Relaxed structures: Ge/Zn0.4375Cd0.1875Mg0.375S on Ge(110)

Each layer is strained to the substrate's lattice, and an alloy is one quasirandom cell.

Bulk Zn0.4375Cd0.1875Mg0.375S, strained in its (110) plane (3 Cd, 6 Mg, 16 S and 7 Zn atoms), relaxed in r2SCAN+rVV10:
32
Lattice="7.9903 0 0 0 11.3 0 0 0 7.7569" pbc="T T T"
S 1.929 10.028 0.91
S 5.996 4.099 0.967
S 2.001 4.337 0.973
Mg 4.054 5.63 0.966
Mg 7.934 5.623 0.979
S 6.054 9.865 1.025
Mg 4.047 11.281 0.977
Zn 7.926 11.279 0.976
S 7.876 1.326 2.905
Cd 1.973 2.753 2.935
Zn 6.021 2.777 2.933
S 4.124 7.113 2.907
Cd 1.973 8.492 2.931
Zn 6.018 8.504 2.935
S 4.114 1.401 2.962
S 7.86 7.044 2.978
Zn 4.061 0.008 4.833
S 1.929 4.408 4.843
Mg 4.051 5.635 4.846
S 5.997 9.937 4.794
Zn 7.939 11.291 4.835
S 6.06 4.165 4.856
Zn 7.923 5.638 4.863
S 2.008 10.1 4.895
S 4.12 1.385 6.729
S 7.973 7.048 6.741
S 7.865 1.313 6.786
Cd 1.972 2.749 6.759
Zn 6.019 2.769 6.767
S 4.002 7.111 6.785
Mg 1.981 8.5 6.756
Mg 6.005 8.493 6.765

A superlattice of the two layers (6 Cd, 64 Ge, 12 Mg, 32 S and 14 Zn atoms), relaxed in r2SCAN:
128
Lattice="7.9903 0 0 0 11.3 0 0 0 31.4944" pbc="T T T"
Ge 5.996 4.282 0.898
Ge 1.997 10.002 0.901
Ge 6 9.971 0.935
Ge 2.004 4.379 1.025
Ge 4.015 0.083 1.072
Ge 7.979 0.085 1.078
Ge 4.027 5.733 1.101
Ge 7.968 5.73 1.076
Ge -0.001 1.663 2.966
Ge 3.997 1.658 2.964
Ge 5.992 3.068 3.014
Ge 4.006 7.318 2.985
Ge 7.985 7.318 2.967
Ge 2 8.733 2.984
Ge 5.995 8.735 3.025
Ge 2 3.067 3.059
Ge 0.002 0.227 4.964
Ge 3.99 0.227 4.963
Ge 1.996 4.472 5.04
Ge 5.99 4.477 5.008
Ge 0.001 5.884 4.966
Ge 3.991 5.885 4.979
Ge 1.996 10.107 5.002
Ge 5.991 10.123 5.023
Ge 3.989 1.646 6.963
Ge 7.986 1.644 6.968
Ge 1.991 3.057 7.022
Ge 5.988 3.058 7.001
Ge 3.991 7.304 6.976
Ge 7.984 7.302 6.967
Ge 1.991 8.713 7.005
Ge 5.988 8.715 7.015
Ge 3.989 0.237 8.964
Ge 7.979 0.238 8.973
Ge 1.989 4.479 9.005
Ge 5.985 4.472 9.003
Ge 3.989 5.885 8.968
Ge 7.98 5.887 8.963
Ge 1.989 10.128 8.999
Ge 5.984 10.123 9.014
Ge 3.985 1.651 10.957
Ge 7.98 1.658 10.965
Ge 1.991 3.064 10.996
Ge 5.98 3.066 11.014
Ge 3.984 7.286 10.968
Ge 7.979 7.295 10.96
Ge 1.989 8.703 10.99
Ge 5.979 8.703 11.011
Ge 7.983 0.246 12.953
Ge 3.984 0.262 12.958
Ge 1.984 4.49 12.987
Ge 5.985 4.502 13.018
Ge 3.98 5.915 12.988
Ge 7.984 5.911 12.969
Ge 1.992 10.141 12.975
Ge 5.98 10.15 12.997
Ge 1.99 2.898 14.856
Ge 5.974 2.891 14.892
Ge 1.977 8.58 14.862
Ge 5.997 8.569 14.875
Ge 7.976 1.494 15.047
Ge 3.981 1.496 15.059
Ge 3.988 7.192 15.07
Ge 7.982 7.165 15.057
S 1.998 4.124 16.879
S 1.916 9.843 16.874
Zn 7.937 11.23 16.885
S 5.991 3.965 17.045
Mg 4.048 5.483 17.008
Mg 7.937 5.472 17.019
S 6.077 9.708 16.979
Mg 4.04 11.102 17.012
S 7.88 1.105 18.947
Cd 1.977 2.514 18.861
Cd 1.971 8.267 18.884
Zn 6.024 8.288 18.891
S 4.118 1.177 19.018
Zn 6.027 2.533 18.963
S 7.865 6.84 19.028
S 4.124 6.914 18.97
S 1.941 4.189 20.767
S 6.006 9.714 20.766
S 6.06 3.956 20.857
Mg 4.056 5.417 20.882
Zn 7.932 5.414 20.883
S 2.013 9.868 20.866
Zn 4.068 11.077 20.875
Zn 7.953 11.066 20.857
Cd 1.981 2.543 22.702
Mg 1.976 8.279 22.73
Mg 6.016 8.255 22.727
S 7.875 1.105 22.783
S 4.122 1.166 22.751
Zn 6.021 2.545 22.754
S 7.983 6.821 22.753
S 4.002 6.895 22.803
S 1.935 9.812 24.624
S 6.001 3.887 24.691
S 2.015 4.119 24.681
Mg 4.065 5.413 24.732
Mg 7.944 5.389 24.732
S 6.052 9.645 24.727
Mg 4.048 11.059 24.744
Zn 7.928 11.055 24.716
S 7.88 1.1 26.639
Cd 1.98 2.518 26.635
Zn 6.024 2.543 26.632
Cd 1.981 8.268 26.629
Zn 6.022 8.293 26.634
S 4.12 1.17 26.729
S 7.865 6.835 26.714
S 4.132 6.897 26.672
S 6.06 3.95 28.51
S 1.939 4.194 28.507
S 6.008 9.724 28.484
Mg 4.057 5.375 28.575
Zn 7.929 5.375 28.565
S 2.015 9.889 28.585
Zn 4.073 11.085 28.62
Zn 7.951 11.075 28.583
Mg 1.984 8.313 30.446
S 4.12 1.235 30.485
S 7.884 1.214 30.472
Zn 6.019 2.709 30.54
S 7.984 6.834 30.451
S 4 6.889 30.518
Mg 6.008 8.306 30.457
Cd 1.991 2.713 30.6
